Relaxed structures from a DFT study of gaseous Zr(NEtMe)3; name: tris(ethylmethylamido)zirconium

They can include metastable forms and fragments. An ion may have rearranged or come apart. Learned potentials proposed many of the starting structures.

The neutral form of Zr(NEtMe)3 (9 C, 24 H, 3 N and 1 Zr atoms, doublet), relaxed in ωB97X-D3(BJ):
37
pbc="F F F"
Zr -0.367 0.558 -0.457
C -2.658 1.022 1.644
C -2.888 -0.371 1.063
N -1.953 -0.673 -0.005
C -2.196 -1.972 -0.599
H -3.398 1.255 2.424
H -1.658 1.114 2.099
H -2.749 1.793 0.857
H -3.929 -0.44 0.686
H -2.808 -1.124 1.875
H -3.205 -2.038 -1.053
H -1.457 -2.186 -1.388
H -2.12 -2.786 0.15
C 2.965 -0.243 -1.433
C 1.943 -0.438 -2.544
N 0.606 -0.074 -2.128
C -0.387 -0.265 -3.173
H 2.692 -0.83 -0.542
H 3.967 -0.558 -1.763
H 3.021 0.814 -1.131
H 2.241 0.159 -3.43
H 1.955 -1.497 -2.876
H -0.44 -1.318 -3.514
H -1.399 0.008 -2.809
H -0.193 0.37 -4.058
C 0.74 -0.819 2.596
C 1.28 0.587 2.358
N 0.871 1.1 1.071
C 1.473 2.371 0.72
H -0.36 -0.833 2.572
H 1.098 -1.507 1.813
H 1.066 -1.207 3.573
H 0.943 1.26 3.175
H 2.388 0.569 2.419
H 1.185 3.193 1.405
H 1.147 2.689 -0.295
H 2.58 2.321 0.697

The cation of Zr(NEtMe)3 (9 C, 24 H, 3 N and 1 Zr atoms, charge +1, singlet), relaxed in ωB97X-D3(BJ):
37
pbc="F F F"
Zr -0.048 0.026 -0.289
C -2.589 0.689 -1.067
C -2.46 1.445 0.261
N -1.107 1.313 0.797
C -0.829 2.151 1.95
H -2.485 -0.407 -0.943
H -3.578 0.836 -1.523
H -1.872 1.065 -1.831
H -2.691 2.512 0.087
H -3.212 1.063 0.975
H -0.984 3.219 1.715
H -1.488 1.893 2.798
H 0.213 2.011 2.271
C 1.428 1.916 -1.613
C 2.414 1.445 -0.536
N 1.85 0.331 0.224
C 2.78 -0.311 1.135
H 1.171 1.1 -2.326
H 1.863 2.704 -2.243
H 0.509 2.359 -1.181
H 3.351 1.126 -1.028
H 2.668 2.293 0.125
H 3.134 0.396 1.906
H 2.286 -1.152 1.642
H 3.666 -0.696 0.598
C 0.422 -2.195 -1.822
C -0.085 -2.817 -0.514
N -0.508 -1.776 0.419
C -1.18 -2.267 1.608
H -0.361 -1.578 -2.318
H 1.349 -1.606 -1.68
H 0.677 -2.963 -2.564
H -0.937 -3.483 -0.744
H 0.71 -3.448 -0.076
H -1.489 -1.421 2.239
H -2.078 -2.856 1.346
H -0.514 -2.915 2.204

The anion of Zr(NEtMe)3 (9 C, 24 H, 3 N and 1 Zr atoms, charge -1, singlet), relaxed in ωB97X-D3(BJ):
37
pbc="F F F"
Zr -0.227 -0.326 -0.002
C -2.42 -0.202 2.648
C -3 -1.043 1.516
N -2.072 -1.175 0.426
C -2.578 -2.012 -0.635
H -3.152 -0.062 3.461
H -1.526 -0.693 3.068
H -2.116 0.791 2.276
H -3.952 -0.579 1.167
H -3.283 -2.044 1.916
H -3.512 -1.61 -1.09
H -1.836 -2.106 -1.449
H -2.794 -3.047 -0.291
C 2.709 -1.677 -2.517
C 2.015 -0.424 -1.97
N 0.57 -0.492 -1.921
C -0.066 -0.565 -3.21
H 2.427 -1.874 -3.565
H 3.807 -1.566 -2.48
H 2.422 -2.553 -1.913
H 2.388 -0.257 -0.94
H 2.346 0.459 -2.567
H 0.11 -1.526 -3.742
H -1.157 -0.446 -3.1
H 0.277 0.248 -3.889
C 1.002 3.417 1.064
C 1.497 2.031 0.629
N 0.85 0.914 1.285
C 1.119 0.825 2.697
H -0.083 3.494 0.889
H 1.192 3.6 2.134
H 1.51 4.214 0.492
H 1.325 1.942 -0.461
H 2.603 1.984 0.774
H 2.21 0.86 2.913
H 0.75 -0.135 3.09
H 0.644 1.634 3.295
